Relaxed structures from a DFT study of atomic O adsorbed on Ru(0001)

They can include metastable forms and reference structures, such as a clean host or a free molecule. Learned potentials proposed many of the starting structures, and made any amorphous part.

A slab (ORu64), relaxed in rev-vdW-DF2 with the first 32 atoms held:
65
Lattice="10.8425 0 0 -5.4212 9.3898 0 0 0 20" pbc="T T F"
Ru 0 1.565 6
Ru 2.711 1.565 6
Ru 5.421 1.565 6
Ru 8.132 1.565 6
Ru -1.355 3.912 6
Ru 1.355 3.912 6
Ru 4.066 3.912 6
Ru 6.777 3.912 6
Ru -2.711 6.26 6
Ru 0 6.26 6
Ru 2.711 6.26 6
Ru 5.421 6.26 6
Ru -4.066 8.607 6
Ru -1.355 8.607 6
Ru 1.355 8.607 6
Ru 4.066 8.607 6
Ru 1.355 0.783 8.138
Ru 4.066 0.783 8.138
Ru 6.777 0.783 8.138
Ru 9.487 0.783 8.138
Ru 0 3.13 8.138
Ru 2.711 3.13 8.138
Ru 5.421 3.13 8.138
Ru 8.132 3.13 8.138
Ru -1.355 5.477 8.138
Ru 1.355 5.477 8.138
Ru 4.066 5.477 8.138
Ru 6.777 5.477 8.138
Ru -2.711 7.825 8.138
Ru 0 7.825 8.138
Ru 2.711 7.825 8.138
Ru 5.421 7.825 8.138
Ru 4.073 8.604 10.227
Ru -0.006 1.56 10.281
Ru 2.725 1.565 10.268
Ru 5.417 1.567 10.267
Ru 8.15 1.56 10.283
Ru -1.351 3.911 10.267
Ru 1.361 3.909 10.269
Ru 4.073 3.9 10.268
Ru 6.783 3.907 10.27
Ru -2.703 6.255 10.268
Ru 0.004 6.257 10.267
Ru 2.712 6.268 10.281
Ru 5.428 6.267 10.285
Ru -4.069 8.598 10.285
Ru -1.348 8.604 10.27
Ru 1.369 8.594 10.283
Ru 1.409 0.812 12.326
Ru 4.066 0.766 12.331
Ru 6.732 0.808 12.323
Ru -0.009 3.111 12.334
Ru 2.704 3.134 12.329
Ru 5.435 3.138 12.331
Ru 8.147 3.109 12.335
Ru 4.067 5.416 12.326
Ru -1.351 5.475 12.329
Ru 1.367 5.495 12.334
Ru 6.766 5.494 12.333
Ru -2.731 7.826 12.333
Ru 0.025 7.822 12.335
Ru 9.488 0.877 12.399
Ru 2.629 7.777 12.399
Ru 5.502 7.778 12.396
O 4.069 8.606 13.504

A slab (ORu64), relaxed in rev-vdW-DF2 with the first 32 atoms held:
65
Lattice="10.8425 0 0 -5.4212 9.3898 0 0 0 20" pbc="T T F"
Ru 0 1.565 6
Ru 2.711 1.565 6
Ru 5.421 1.565 6
Ru 8.132 1.565 6
Ru -1.355 3.912 6
Ru 1.355 3.912 6
Ru 4.066 3.912 6
Ru 6.777 3.912 6
Ru -2.711 6.26 6
Ru 0 6.26 6
Ru 2.711 6.26 6
Ru 5.421 6.26 6
Ru -4.066 8.607 6
Ru -1.355 8.607 6
Ru 1.355 8.607 6
Ru 4.066 8.607 6
Ru 1.355 0.783 8.138
Ru 4.066 0.783 8.138
Ru 6.777 0.783 8.138
Ru 9.487 0.783 8.138
Ru 0 3.13 8.138
Ru 2.711 3.13 8.138
Ru 5.421 3.13 8.138
Ru 8.132 3.13 8.138
Ru -1.355 5.477 8.138
Ru 1.355 5.477 8.138
Ru 4.066 5.477 8.138
Ru 6.777 5.477 8.138
Ru -2.711 7.825 8.138
Ru 0 7.825 8.138
Ru 2.711 7.825 8.138
Ru 5.421 7.825 8.138
Ru 0.01 1.563 10.271
Ru 2.715 1.556 10.27
Ru 5.429 1.557 10.27
Ru 8.135 1.563 10.27
Ru -1.35 3.903 10.256
Ru 1.356 3.909 10.27
Ru 4.073 3.908 10.262
Ru 6.788 3.91 10.27
Ru -2.705 6.255 10.268
Ru 0.005 6.257 10.268
Ru 2.713 6.261 10.27
Ru 5.431 6.26 10.27
Ru -4.066 8.607 10.255
Ru -1.348 8.604 10.269
Ru 1.367 8.607 10.256
Ru 4.073 8.6 10.271
Ru 1.36 0.776 12.325
Ru 4.07 0.833 12.334
Ru 6.774 0.773 12.325
Ru 9.487 0.782 12.33
Ru -0.002 3.135 12.325
Ru 2.713 3.13 12.328
Ru 5.419 3.132 12.327
Ru 8.138 3.137 12.325
Ru 6.735 5.448 12.334
Ru 1.399 5.452 12.331
Ru 4.067 5.474 12.328
Ru 2.706 7.826 12.325
Ru 5.429 7.824 12.325
Ru -1.35 5.512 12.396
Ru -2.682 7.808 12.395
Ru -0.027 7.803 12.397
O -1.355 7.043 13.737
